Relaxed crystal structures

Ca2Mg3ZnN4 (P-3m1), relaxed in r2SCAN:
{"group": "P-3m1", "cell": {"a": 6.99, "c": 6.079}, "sites": [["Ca", "1a", 0, 0, 0], ["Ca", "3e", 0.5, 0, 0], ["Mg", "6i", 0.1715, 0.8285, 0.6345], ["Zn", "2d", "1/3", "2/3", 0.3418], ["N", "6i", 0.1663, 0.8337, 0.2688], ["N", "2d", "1/3", "2/3", 0.7486]]}
